Relaxed structures from a DFT study of these cases:
- an O vacancy near the interface of amorphous Al2O3 on amorphous InGaZnO4
- an O vacancy with added 2 F near the interface of amorphous Al2O3 on amorphous InGaZnO4

They can include metastable forms and reference structures, such as a clean host or a free molecule. Learned potentials proposed many of the starting structures, and made any amorphous part.

A periodic cell (Al52F2Ga20In20O157Zn20, charge +2), relaxed in r2SCAN:
271
Lattice="11 0 0 0 11 0 0 0 25.6374" pbc="T T T"
O 7.579 9.482 0.231
O 0.283 9.915 0.243
Ga 8.298 3.757 0.293
In 2.582 3.951 0.505
Zn 6.947 0.246 0.702
Zn 3.556 0.541 0.689
O 5.713 7.181 0.67
Ga 5.692 5.293 1.09
O 8.978 5.319 1.109
In 3.583 7.514 1.082
O 1.399 7.724 1.145
In 9.417 9.095 1.053
O 5.845 3.23 1.184
In 10.966 6.145 1.183
O 3.84 5.388 1.337
O 9.105 2.717 1.622
Zn 0.018 2.886 1.644
O 3.348 9.814 1.607
O 0.401 0.965 1.744
O 3.082 2.2 1.656
Zn 1.47 9.649 1.845
O 0.938 4.47 2.189
O 5.822 0.29 2.372
O 8.784 10.625 2.447
O 9.635 7.546 2.532
Ga 5.795 2.126 2.587
O 6.39 5.546 2.881
Zn 8.444 5.825 2.964
Ga 10.361 0.303 3.093
O 4.302 7.695 3.093
Ga 2.837 2.024 3.451
Zn 8.858 2.877 3.524
O 0.388 9.728 3.494
In 4.27 9.882 3.5
O 1.029 6.704 3.702
O 7.163 2.106 3.827
O 4.588 2.694 3.904
Zn 4.968 4.701 3.975
Ga 1.323 4.865 3.987
Ga 10.724 7.981 3.968
In 7.362 10.924 4.114
O 2.91 0.366 4.19
Zn 2.853 7.112 4.228
O 9.369 4.556 4.252
In 6.03 7.32 4.294
O 1.622 3.005 4.374
O 10.105 1.475 4.49
O 6.018 9.384 4.485
O 3.192 5.193 4.583
O 7.933 6.883 4.98
Zn 1.585 10.187 5.029
O 2.925 8.816 5.1
Ga 5.684 2.427 5.517
O 8.757 10.071 5.458
O 6.158 4.238 5.552
Zn 0.128 2.949 5.672
O 10.642 8.124 5.771
O 6.556 0.894 5.92
O 0.84 4.915 5.918
In 8.301 4.989 5.956
O 5.057 6.809 6.131
In 2.782 4.071 6.413
In 9.756 0.552 6.474
O 4.122 2.349 6.611
In 8.654 8.239 6.557
Zn 0.274 6.543 6.746
O 0.817 10.761 6.721
In 3.838 8.268 6.897
O 9.704 2.651 7.028
Zn 2.721 0.934 7.061
O 1.487 2.537 7.188
O 4.114 10.367 7.268
Zn 5.652 5.368 7.35
O 9.384 6.304 7.393
O 1.713 7.701 7.614
In 6.335 10.778 7.603
O 7.022 8.774 7.75
O 7.42 4.437 7.779
Ga 0.796 9.322 7.903
O 8.396 0.417 8.107
O 4.003 4.518 8.072
In 8.058 2.551 8.502
O 6.041 1.886 8.647
Ga 4.357 2.695 8.603
O 10.085 9.088 8.61
In 0.196 3.052 8.784
Zn 8.5 5.528 9.026
O 4.16 8.296 9.013
O 3.308 1.124 9.08
Ga 3.847 10.209 9.173
O 5.945 6.08 9.262
O 1.934 9.765 9.366
O 10.951 1.105 9.49
Zn 2.24 7.623 9.571
In 6.297 8.13 9.614
O 9.387 3.831 9.665
O 5.694 10.313 9.713
In 9.362 10.923 9.937
O 1.563 3.965 10.025
Zn 1.659 0.562 10.11
Ga 9.927 7.959 10.123
O 8.287 7.086 10.222
Ga 4.651 5.259 10.273
O 0.438 6.985 10.321
O 4.396 3.418 10.418
Zn 6.148 1.151 10.463
O 8.082 1.497 10.534
O 3.232 6.448 10.692
Ga 2.76 3.145 11.302
O 9.746 9.406 11.307
In 0.837 5.368 11.547
O 2.104 1.49 11.693
In 9.104 2.829 11.741
O 3.404 9.304 11.821
O 5.367 5.803 12.025
Zn 7.487 6.327 11.978
Ga 4.239 7.465 11.953
O 5.941 8.368 11.955
O 5.433 0.983 12.145
O 10.887 3.625 12.294
O 8.146 4.601 12.416
Zn 5.04 10.191 12.403
O 2.537 4.556 12.471
O 10.063 1.093 12.819
Ga 0.905 1.26 13.056
Ga 9.807 8.99 13.118
F 4.189 2.911 13.226
O 8.341 7.767 13.219
Ga 2.294 9.097 13.311
Zn 4.107 5.021 13.44
O 0.552 8.286 13.42
O 3.309 7.312 13.505
Ga 5.783 2.02 13.587
O 0.274 5.667 13.627
O 7.634 2.295 13.706
Ga 6.746 8.42 13.82
O 1.552 10.752 13.88
Al 0.067 3.993 14.103
Al 7.866 4.12 14.086
O 6.25 10.149 14.098
F 6.018 4.103 14.165
O 1.059 2.538 14.325
O 9.5 9.975 14.619
Al 0.594 6.989 14.658
In 9.236 1.127 14.792
O 9.447 3.664 14.868
O 7.582 5.625 15.069
O 3.119 9.221 15.083
O 5.762 7.585 15.239
O 5.348 1.504 15.346
O 4.16 5.681 15.342
Al 3.66 7.503 15.327
Al 1.969 10.454 15.626
O 1.984 6.742 15.67
O 10.241 7.293 15.724
Al 6.176 10.955 15.667
Al 5.887 5.702 15.799
O 3.083 3.421 15.878
O 0.668 4.277 16.045
Al 1.433 2.518 16.091
Al 2.451 5.054 16.11
Al 8.676 6.545 16.146
Al 9.848 9.036 16.106
O 7.815 0.358 16.218
O 2.292 1.003 16.306
Al 4.609 2.767 16.431
O 8.19 8.306 16.372
O 0.502 9.706 16.372
O 10.578 1.871 16.501
Al 9.845 3.558 16.706
O 5.787 4.106 16.749
O 5.537 9.765 16.799
Al 6.526 8.239 16.945
O 8.976 5.141 17.224
O 8.107 2.815 17.273
O 3.96 7.666 17.289
O 6.71 6.396 17.365
Al 7.304 4.332 17.633
O 2.757 10.17 17.712
Al 7.907 1.158 17.797
O 4.329 1.935 17.937
O 2.507 5.233 17.872
Al 4.211 9.312 17.866
O 1.571 2.588 18.069
Al 1.016 9.601 18.077
Al 2.663 1.056 18.153
Al 2.75 6.888 18.36
O 10.358 3.52 18.522
O 10.195 9.108 18.535
Al 10.91 1.783 18.637
O 1.382 7.956 18.559
O 6.501 0.531 18.663
Al 1.181 4.293 18.686
O 6.745 8.501 18.727
O 0.894 0.212 18.841
O 9.34 0.813 18.761
O 0.145 5.748 18.957
Al 9.467 5.044 19.232
Al 7.215 6.791 19.163
O 7.484 4.754 19.344
O 8.964 6.846 19.326
Al 10.709 7.456 19.259
Al 5.136 1.52 19.487
O 4.565 9.349 19.652
Al 9.491 10.303 19.66
Al 6.396 9.973 19.81
O 3.357 0.904 19.899
O 3.475 6.744 19.962
O 1.906 4.236 20.37
O 5.961 6.395 20.363
O 0.461 1.921 20.455
O 6 2.812 20.467
O 8.01 10.171 20.525
Al 0.99 0.205 20.726
Al 6.165 4.63 20.804
Al 4.86 7.773 20.763
O 5.584 0.359 20.897
O 2.091 9.768 20.863
O 9.766 4.71 20.962
O 0.126 7.484 21.002
Al 3.779 10.493 20.959
Al 2.971 5.477 21.072
O 10.469 10.35 21.084
Al 1.314 2.99 21.501
O 6.212 8.785 21.481
O 4.392 4.582 21.661
Al 6.606 1.665 21.832
Al 0.055 5.766 21.833
Al 1.693 8.201 21.794
O 3.623 8.231 22.028
O 1.818 6.298 22.141
Al 7.605 9.62 22.156
O 8.272 2.341 22.259
O 7.194 4.858 22.316
Al 8.866 4.18 22.406
O 1.009 0.478 22.542
O 2.707 2.454 22.519
O 0.457 3.991 22.647
O 3.883 10.931 22.774
Al 4.155 3.37 22.936
Al 10.617 10.246 22.881
O 7.008 0.111 23.032
O 9.076 9.078 23.003
O 5.622 2.397 23.145
O 9.793 5.95 23.101
Al 2.482 0.85 23.322
O 0.778 8.862 23.282
O 5.032 6.439 23.632
Al 6.589 5.762 23.725
Al 4.159 7.915 23.656
Al 9.285 7.467 23.781
Al 5.364 10.833 23.762
Al 8.698 1.703 23.878
O 10.005 0.529 24.193
O 9.321 3.544 24.208
O 7.589 7.166 24.211
Al 0.108 3.938 24.342
O 5.37 9.126 24.269
O 4.07 3.481 24.702
O 2.833 8.047 24.775
O 2.155 0.53 24.98
Al 5.717 2.643 25.038
Al 1.052 8.396 25.024
O 6.704 4.61 25.11
O 7.517 1.96 25.205
O 1.002 5.154 25.225
O 10.278 7.661 25.244
Al 6.567 8.222 25.218
O 5.21 0.812 25.251
O 0.592 2.577 25.349
Al 0.448 0.745 25.506

A periodic cell (Al52F2Ga20In20O157Zn20, charge +1, net moment 1 μB), relaxed in r2SCAN:
271
Lattice="11 0 0 0 11 0 0 0 25.6374" pbc="T T T"
O 7.57 9.481 0.225
O 0.271 9.913 0.237
Ga 8.294 3.752 0.316
In 2.57 3.946 0.505
Zn 6.959 0.255 0.689
Zn 3.549 0.54 0.685
O 5.703 7.181 0.651
In 9.41 9.088 1.036
Ga 5.689 5.298 1.073
O 8.979 5.319 1.103
In 3.581 7.515 1.066
O 1.394 7.723 1.138
O 5.843 3.228 1.178
In 10.957 6.141 1.181
O 3.835 5.386 1.325
O 9.083 2.646 1.596
Zn 10.983 2.885 1.632
O 3.347 9.819 1.607
O 0.417 0.966 1.739
O 3.093 2.198 1.653
Zn 1.47 9.655 1.823
O 0.941 4.447 2.176
O 5.831 0.284 2.367
O 8.785 10.615 2.433
O 9.638 7.551 2.517
Ga 5.793 2.12 2.573
O 6.399 5.546 2.856
Zn 8.455 5.818 2.95
Ga 10.359 0.304 3.069
O 4.321 7.697 3.066
Ga 2.846 2.015 3.442
Zn 8.862 2.876 3.49
O 0.392 9.733 3.47
In 4.273 9.878 3.495
O 1.028 6.69 3.663
O 7.164 2.113 3.814
O 4.596 2.688 3.898
Ga 10.742 7.984 3.937
Zn 4.987 4.698 3.954
Ga 1.316 4.857 3.966
In 7.371 10.917 4.088
O 2.923 0.371 4.21
O 9.422 4.537 4.229
Zn 2.859 7.096 4.167
In 6.053 7.313 4.26
O 1.649 3.003 4.379
O 10.116 1.469 4.472
O 6.027 9.376 4.473
O 3.204 5.188 4.55
O 7.965 6.863 4.933
O 2.907 8.802 5.045
Zn 1.576 10.18 5.008
O 8.771 10.065 5.431
Ga 5.743 2.44 5.481
O 6.197 4.245 5.516
Zn 0.13 2.953 5.652
O 10.689 8.14 5.737
O 6.587 0.892 5.891
O 0.859 4.917 5.896
In 8.358 4.975 5.931
O 5.083 6.806 6.092
In 2.794 4.047 6.346
In 9.782 0.541 6.45
In 8.697 8.217 6.499
O 4.175 2.389 6.601
Zn 0.326 6.558 6.723
O 0.833 10.753 6.709
In 3.837 8.271 6.824
Zn 2.752 0.93 6.995
O 9.745 2.632 7.012
O 1.529 2.534 7.165
O 4.119 10.393 7.167
Zn 5.741 5.366 7.275
O 9.442 6.312 7.343
O 1.739 7.69 7.611
In 6.392 10.765 7.557
O 7.067 8.748 7.676
O 7.491 4.446 7.754
Ga 0.84 9.315 7.891
O 4.008 4.552 8.033
O 8.44 0.402 8.088
In 8.12 2.561 8.482
O 6.111 1.905 8.607
Ga 4.412 2.632 8.558
O 10.153 9.087 8.64
In 0.282 3.05 8.789
O 4.187 8.301 8.891
O 3.332 1.121 9.046
Zn 8.612 5.519 8.989
Ga 3.901 10.216 9.068
O 5.949 6 9.297
O 1.997 9.765 9.342
O 0 1.107 9.485
In 6.286 8.05 9.469
O 9.477 3.826 9.633
Zn 2.32 7.688 9.615
O 5.721 10.366 9.589
Ga 4.372 5.225 9.803
In 9.408 10.914 9.918
O 1.678 4.007 9.989
Zn 1.697 0.523 10.108
O 8.422 7.049 10.197
Ga 10.039 7.962 10.154
O 4.439 3.424 10.345
Zn 6.22 1.13 10.42
O 0.57 7.022 10.405
O 8.156 1.514 10.508
O 3.394 6.469 10.738
Ga 2.827 3.099 11.257
O 9.802 9.421 11.324
O 5.876 8.506 11.486
In 1.043 5.386 11.598
O 2.084 1.487 11.675
In 9.176 2.866 11.692
O 3.422 9.342 11.894
Zn 7.827 6.371 11.981
Ga 4.249 7.504 12.04
O 5.655 0.933 12.162
O 10.915 3.714 12.264
O 2.739 4.496 12.421
O 8.101 4.548 12.405
Zn 5.102 10.178 12.417
O 5.95 6.792 12.76
O 10.08 1.152 12.852
Ga 0.927 1.29 13.085
Ga 9.825 9.04 13.147
F 4.028 2.494 13.338
O 8.414 7.798 13.269
Ga 2.305 9.125 13.371
O 0.549 8.322 13.467
Ga 5.814 1.97 13.627
O 3.233 7.36 13.552
O 0.482 5.659 13.681
O 7.64 2.29 13.868
F 5.873 4.016 13.932
Ga 6.718 8.136 13.938
O 1.545 10.783 13.933
Zn 3.659 4.355 14.002
Al 0.037 4.016 14.051
Al 7.811 4.108 14.083
O 6.212 9.916 14.109
O 1.068 2.607 14.331
Al 0.614 7.026 14.694
O 9.495 9.983 14.667
In 9.223 1.1 14.818
O 9.448 3.818 14.866
O 7.45 5.594 15.075
O 3.106 9.239 15.161
O 5.34 1.405 15.379
O 4.068 5.669 15.433
Al 3.614 7.5 15.375
O 5.675 7.543 15.428
Al 6.165 10.832 15.646
O 10.2 7.267 15.702
Al 1.944 10.459 15.682
O 3.089 3.443 15.843
O 1.936 6.782 15.795
Al 5.788 5.709 15.894
Al 1.361 2.516 16.111
Al 8.649 6.492 16.108
Al 9.805 9.006 16.143
O 7.784 0.285 16.232
O 0.667 4.272 16.174
Al 2.368 5.086 16.233
O 2.264 1.028 16.332
O 10.531 1.885 16.444
O 8.132 8.233 16.371
O 0.47 9.684 16.401
Al 4.593 2.682 16.452
Al 9.81 3.569 16.707
O 5.761 4.042 16.701
O 5.518 9.74 16.858
Al 6.479 8.191 17.02
O 8.92 5.128 17.223
O 8.068 2.792 17.253
O 3.914 7.658 17.364
O 6.637 6.32 17.451
Al 7.263 4.312 17.641
O 2.711 10.179 17.733
Al 7.86 1.134 17.789
Al 4.162 9.311 17.889
O 4.274 1.931 17.979
O 2.513 5.212 17.968
O 1.521 2.577 18.096
Al 0.972 9.583 18.109
Al 2.612 1.049 18.193
Al 2.714 6.888 18.429
O 10.294 3.492 18.538
O 10.143 9.084 18.538
O 1.345 7.952 18.615
O 6.463 0.524 18.683
Al 10.863 1.782 18.703
Al 1.124 4.292 18.707
O 9.303 0.798 18.754
O 6.735 8.467 18.774
O 0.845 0.204 18.859
O 0.091 5.736 18.913
Al 7.19 6.752 19.208
Al 9.435 5.027 19.254
Al 10.668 7.426 19.302
O 7.458 4.701 19.366
O 8.924 6.815 19.369
Al 5.098 1.49 19.522
O 4.54 9.332 19.667
Al 9.456 10.291 19.667
Al 6.364 9.955 19.831
O 3.317 0.87 19.932
O 3.446 6.739 20.022
O 1.852 4.24 20.399
O 5.933 6.36 20.395
O 0.427 1.911 20.484
O 5.971 2.781 20.486
O 7.978 10.173 20.537
Al 0.961 0.191 20.746
Al 6.138 4.596 20.823
Al 4.844 7.75 20.789
O 5.554 0.331 20.919
O 2.039 9.745 20.863
O 9.766 4.691 20.975
O 0.091 7.461 21.028
Al 3.735 10.436 20.992
Al 2.938 5.46 21.118
O 10.429 10.358 21.094
Al 1.282 2.985 21.522
O 6.202 8.761 21.492
O 4.366 4.548 21.666
Al 6.595 1.639 21.844
Al 0.051 5.769 21.846
Al 1.648 8.167 21.795
O 3.609 8.286 22.029
O 1.819 6.288 22.202
Al 7.586 9.607 22.166
O 8.258 2.33 22.267
O 7.178 4.839 22.325
Al 8.86 4.182 22.417
O 2.68 2.442 22.529
O 0.986 0.463 22.556
O 0.436 3.981 22.669
O 3.856 10.926 22.792
Al 4.135 3.345 22.941
Al 10.593 10.233 22.889
O 6.989 0.096 23.036
O 9.057 9.071 23.013
O 9.776 5.924 23.118
O 5.601 2.374 23.15
Al 2.457 0.842 23.331
O 0.757 8.856 23.288
O 5.018 6.45 23.589
Al 4.144 7.924 23.647
Al 6.568 5.762 23.718
Al 9.275 7.452 23.779
Al 5.345 10.835 23.766
Al 8.695 1.712 23.887
O 9.989 0.526 24.204
O 9.306 3.533 24.221
O 7.574 7.165 24.2
O 5.357 9.129 24.27
Al 0.088 3.946 24.357
O 4.058 3.473 24.704
O 2.825 8.055 24.773
O 2.141 0.528 24.989
Al 5.709 2.638 25.037
Al 1.04 8.39 25.019
O 6.69 4.611 25.105
O 7.495 1.951 25.194
O 0.995 5.157 25.23
O 10.269 7.656 25.238
Al 6.558 8.224 25.208
O 5.197 0.808 25.258
O 0.587 2.578 25.348
Al 0.434 0.746 25.507

A periodic cell (Al52F2Ga20In20O157Zn20, charge +1, net moment 1 μB), relaxed in r2SCAN:
271
Lattice="11 0 0 0 11 0 0 0 25.6374" pbc="T T T"
O 7.571 9.472 0.221
O 0.286 9.908 0.233
Ga 8.302 3.744 0.308
In 2.574 3.936 0.488
Zn 6.972 0.252 0.697
Zn 3.571 0.522 0.69
O 5.698 7.172 0.655
In 9.411 9.082 1.031
Ga 5.691 5.287 1.074
O 8.959 5.316 1.107
In 3.576 7.497 1.087
O 1.391 7.71 1.147
O 5.848 3.226 1.172
In 10.94 6.136 1.177
O 3.836 5.368 1.331
O 3.1 2.19 1.647
O 9.095 2.648 1.599
Zn 10.993 2.891 1.635
O 3.331 9.811 1.623
O 0.42 0.966 1.736
Zn 1.454 9.635 1.841
O 0.924 4.471 2.181
O 5.803 0.272 2.361
O 8.758 10.617 2.415
O 9.614 7.545 2.527
Ga 5.754 2.11 2.562
O 6.375 5.55 2.868
Ga 10.333 0.307 3.042
Zn 8.423 5.818 2.954
O 4.274 7.687 3.101
Ga 2.818 2.01 3.433
Zn 8.807 2.895 3.477
O 0.358 9.731 3.481
In 4.232 9.873 3.519
O 1.006 6.708 3.711
O 7.128 2.095 3.803
O 4.565 2.68 3.89
Zn 4.95 4.689 3.948
Ga 1.32 4.874 3.97
Ga 10.694 7.984 3.962
In 7.326 10.909 4.082
O 2.885 0.373 4.225
Zn 2.825 7.116 4.247
O 1.611 3.01 4.341
O 9.332 4.54 4.272
In 5.987 7.306 4.309
O 10.073 1.463 4.449
O 5.979 9.379 4.503
O 3.178 5.192 4.575
O 7.894 6.886 4.975
Zn 1.538 10.184 5.028
O 2.895 8.825 5.113
O 8.713 10.031 5.417
Ga 5.702 2.431 5.485
O 6.13 4.242 5.522
Zn 0.068 2.957 5.567
O 10.618 8.12 5.764
O 6.591 0.903 5.916
O 0.826 4.897 5.916
In 8.205 4.986 5.947
O 5.026 6.809 6.166
In 9.709 0.53 6.397
In 2.766 4.028 6.375
In 8.627 8.219 6.548
O 4.147 2.36 6.593
Zn 0.253 6.536 6.729
O 0.742 10.748 6.708
In 3.811 8.28 6.913
Zn 2.769 0.935 6.99
O 9.658 2.639 6.951
O 1.462 2.466 7.096
O 4.117 10.394 7.244
Zn 5.555 5.386 7.441
O 9.358 6.295 7.372
O 1.696 7.712 7.615
In 6.331 10.784 7.599
O 7.345 4.45 7.791
O 7.023 8.788 7.78
Ga 0.785 9.33 7.902
O 8.424 0.417 8.085
O 3.879 4.479 8.115
In 8.013 2.55 8.439
O 6.044 1.841 8.6
Ga 4.373 2.702 8.609
In 0.116 3.035 8.598
O 10.09 9.073 8.641
Zn 8.473 5.53 9.002
O 4.147 8.352 9.019
O 3.328 1.16 9.077
Ga 3.841 10.248 9.149
O 5.843 6.081 9.339
O 1.918 9.85 9.344
O 10.914 1.24 9.647
O 9.367 3.807 9.558
Zn 2.231 7.691 9.583
In 6.26 8.123 9.621
O 1.546 4.047 9.758
O 5.675 10.355 9.755
In 9.392 10.891 9.895
Zn 1.673 0.702 10.074
Ga 9.96 7.899 10.137
O 8.291 7.061 10.224
O 4.637 3.357 10.435
O 0.493 6.977 10.38
Zn 6.21 1.165 10.463
Ga 4.644 5.234 10.471
O 8.112 1.456 10.553
O 3.206 6.497 10.76
O 9.75 9.38 11.296
In 1.337 5.381 11.506
In 9.268 2.86 11.561
O 2.222 1.422 11.741
Ga 3.566 2.648 11.841
O 3.373 9.377 11.884
O 0.052 3.74 12.027
Zn 7.51 6.253 11.968
Ga 4.237 7.582 11.966
O 5.903 8.534 11.956
O 5.279 1.238 12.122
O 5.443 5.957 12.082
O 3.007 4.348 12.272
O 8.179 4.497 12.36
Zn 5.021 10.336 12.359
O 10.151 1.259 12.84
Ga 0.994 1.309 13.104
Ga 9.803 8.902 13.074
O 8.291 7.735 13.201
Ga 2.258 9.164 13.348
O 0.575 8.253 13.395
Zn 4.098 5.243 13.505
O 3.338 7.29 13.533
O 0.738 5.573 13.605
F 3.96 2.467 13.694
Ga 5.849 1.971 13.752
Al 0.08 3.984 13.809
Ga 6.7 8.47 13.767
O 7.687 2.232 13.901
F 5.942 3.938 13.877
Al 7.896 4.061 14.039
O 1.492 10.776 13.972
O 6.25 10.243 14.073
O 1.13 2.68 14.303
O 9.505 9.932 14.538
Al 0.691 6.948 14.62
In 9.291 1.067 14.799
O 9.567 3.883 14.764
O 7.478 5.549 15.007
O 3.099 9.231 15.087
O 5.77 7.63 15.226
O 4.173 5.704 15.402
Al 3.668 7.533 15.372
O 5.429 1.48 15.508
O 10.224 7.22 15.534
O 2 6.767 15.744
Al 1.962 10.447 15.718
Al 6.239 10.928 15.722
Al 5.876 5.736 15.87
O 3.084 3.443 15.965
Al 8.675 6.471 16.02
Al 9.85 8.972 16.002
Al 1.425 2.55 16.104
Al 2.462 5.072 16.194
O 7.899 0.222 16.26
O 2.275 1.028 16.326
O 10.571 1.896 16.343
O 8.229 8.23 16.341
O 0.716 4.283 16.39
O 0.459 9.665 16.399
Al 4.598 2.762 16.497
Al 9.907 3.586 16.657
O 5.806 4.092 16.718
O 5.546 9.745 16.807
Al 6.567 8.243 16.955
O 8.121 2.753 17.178
O 8.936 5.116 17.151
O 3.968 7.683 17.304
O 6.671 6.42 17.366
Al 7.335 4.249 17.605
O 2.728 10.156 17.676
Al 7.941 1.123 17.793
O 2.601 5.25 17.941
Al 4.207 9.326 17.874
O 4.296 1.942 18
O 1.531 2.545 18.135
Al 0.969 9.574 18.123
Al 2.631 1.052 18.194
Al 2.774 6.909 18.401
O 10.284 3.475 18.526
Al 1.145 4.323 18.553
O 1.389 7.942 18.587
O 10.204 9.08 18.623
O 6.507 0.528 18.653
O 6.797 8.511 18.726
O 9.362 0.806 18.78
Al 10.911 1.8 18.776
O 0.89 0.196 18.88
O 0.101 5.74 18.86
Al 7.221 6.779 19.146
Al 9.467 5.02 19.243
O 7.482 4.701 19.308
O 8.948 6.804 19.35
Al 10.699 7.418 19.297
Al 5.131 1.486 19.516
O 4.58 9.331 19.645
Al 9.499 10.295 19.698
Al 6.409 9.962 19.816
O 3.35 0.84 19.927
O 3.488 6.766 20.003
O 1.852 4.269 20.335
O 5.972 6.37 20.341
O 0.451 1.895 20.532
O 6.01 2.782 20.473
O 8.009 10.195 20.546
Al 0.998 0.176 20.771
Al 6.167 4.604 20.784
Al 4.883 7.749 20.783
O 5.595 0.33 20.904
O 2.067 9.723 20.861
O 9.791 4.686 20.965
O 0.125 7.439 21.02
Al 3.765 10.415 20.993
Al 2.958 5.462 21.06
O 10.457 10.364 21.128
Al 1.325 3.025 21.484
O 6.243 8.757 21.473
O 4.389 4.554 21.623
Al 6.618 1.643 21.838
Al 0.088 5.758 21.839
Al 1.675 8.153 21.791
O 3.652 8.3 22.025
O 1.868 6.284 22.184
Al 7.613 9.612 22.166
O 8.279 2.331 22.263
O 7.197 4.847 22.299
Al 8.877 4.184 22.404
O 2.707 2.45 22.5
O 1.032 0.424 22.582
O 0.483 3.996 22.66
O 3.891 10.936 22.787
Al 4.158 3.363 22.916
Al 10.625 10.222 22.909
O 7.008 0.097 23.04
O 9.075 9.066 23.022
O 5.623 2.39 23.138
O 9.802 5.92 23.11
Al 2.496 0.859 23.331
O 0.772 8.824 23.291
O 5.035 6.44 23.576
Al 4.156 7.911 23.649
Al 6.585 5.752 23.705
Al 9.29 7.443 23.775
Al 5.369 10.826 23.77
Al 8.715 1.711 23.882
O 10.012 0.529 24.208
O 9.328 3.533 24.212
O 7.588 7.15 24.204
Al 0.108 3.949 24.343
O 5.37 9.118 24.268
O 4.066 3.475 24.685
O 2.841 8.038 24.784
O 2.17 0.541 24.992
Al 5.723 2.645 25.023
Al 1.054 8.374 25.024
O 6.694 4.598 25.091
O 7.514 1.953 25.191
O 0.999 5.163 25.229
O 10.272 7.649 25.245
Al 6.564 8.208 25.209
O 5.216 0.81 25.254
O 0.609 2.586 25.348
Al 0.46 0.747 25.502
